Relaxed structures from a DFT study of gaseous WF5; name: tungsten pentafluoride

They can include metastable forms and fragments. An ion may have rearranged or come apart. Learned potentials proposed many of the starting structures.

The cation of WF5 (5 F and 1 W atoms, charge +1, singlet), relaxed in ωB97X-D3(BJ):
6
pbc="F F F"
W 0 0 0
F 0.467 -1.714 0.318
F -1.113 -0.048 1.387
F -0.47 1.713 -0.317
F -0.574 -0.458 -1.619
F 1.69 0.506 0.231

The anion of WF5 (5 F and 1 W atoms, charge -1, triplet), relaxed in ωB97X-D3(BJ):
6
pbc="F F F"
W -0.097 -0.044 0.056
F 0.514 -1.881 0.041
F -1.646 -0.741 0.912
F -0.985 1.669 0.222
F 0.57 0.328 -1.716
F 1.644 0.669 0.485
